Relaxed crystal structures

MnNi4Zn3 (P4/mmm), relaxed in r2SCAN:
{"group": "P4/mmm", "cell": {"a": 3.859, "c": 6.295}, "sites": [["Mn", "1a", 0, 0, 0], ["Zn", "1c", 0.5, 0.5, 0], ["Zn", "1b", 0, 0, 0.5], ["Zn", "1d", 0.5, 0.5, 0.5], ["Ni", "4i", 0, 0.5, 0.2527]]}

Mn4Ni15Pd (P4/mmm), relaxed in r2SCAN:
{"group": "P4/mmm", "cell": {"a": 3.558, "c": 17.847}, "sites": [["Mn", "2g", 0, 0, 0.2032], ["Mn", "2g", 0, 0, 0.4011], ["Ni", "1c", 0.5, 0.5, 0], ["Ni", "2e", 0, 0.5, 0.5], ["Ni", "2h", 0.5, 0.5, 0.2018], ["Ni", "2h", 0.5, 0.5, 0.4006], ["Ni", "4i", 0, 0.5, 0.1031], ["Ni", "4i", 0, 0.5, 0.3017], ["Pd", "1a", 0, 0, 0]]}

CrNi15Sb4 (P4/mmm), relaxed in r2SCAN:
{"group": "P4/mmm", "cell": {"a": 3.672, "c": 18.198}, "sites": [["Cr", "1a", 0, 0, 0], ["Ni", "1c", 0.5, 0.5, 0], ["Ni", "2e", 0, 0.5, 0.5], ["Ni", "2h", 0.5, 0.5, 0.197], ["Ni", "2h", 0.5, 0.5, 0.3988], ["Ni", "4i", 0, 0.5, 0.0929], ["Ni", "4i", 0, 0.5, 0.2966], ["Sb", "2g", 0, 0, 0.1926], ["Sb", "2g", 0, 0, 0.3977]]}

CrNi15Sb4 (P21/m), relaxed in r2SCAN:
{"group": "P2_1/m", "cell": {"a": 10.332, "b": 4.214, "c": 11.343, "beta": 97.3}, "sites": [["Cr", "2e", 0.7818, 0.25, 0.766], ["Sb", "2e", 0.18, 0.25, 0.969], ["Sb", "2e", 0.3787, 0.25, 0.5638], ["Sb", "2e", 0.5788, 0.25, 0.1644], ["Sb", "2e", 0.9818, 0.25, 0.363], ["Ni", "2e", 0.2757, 0.25, 0.7641], ["Ni", "2e", 0.4746, 0.25, 0.3623], ["Ni", "2e", 0.6781, 0.25, 0.9579], ["Ni", "2e", 0.8738, 0.25, 0.5676], ["Ni", "2e", 0.0833, 0.25, 0.1665], ["Ni", "2e", 0.3287, 0.25, 0.1697], ["Ni", "2e", 0.5376, 0.25, 0.7658], ["Ni", "2e", 0.7325, 0.25, 0.3662], ["Ni", "2e", 0.9315, 0.25, 0.9635], ["Ni", "2e", 0.1296, 0.25, 0.5652], ["Ni", "2e", 0.4313, 0.25, 0.9654], ["Ni", "2e", 0.6353, 0.25, 0.5704], ["Ni", "2e", 0.8333, 0.25, 0.1643], ["Ni", "2e", 0.0285, 0.25, 0.7683], ["Ni", "2e", 0.2323, 0.25, 0.3612]]}
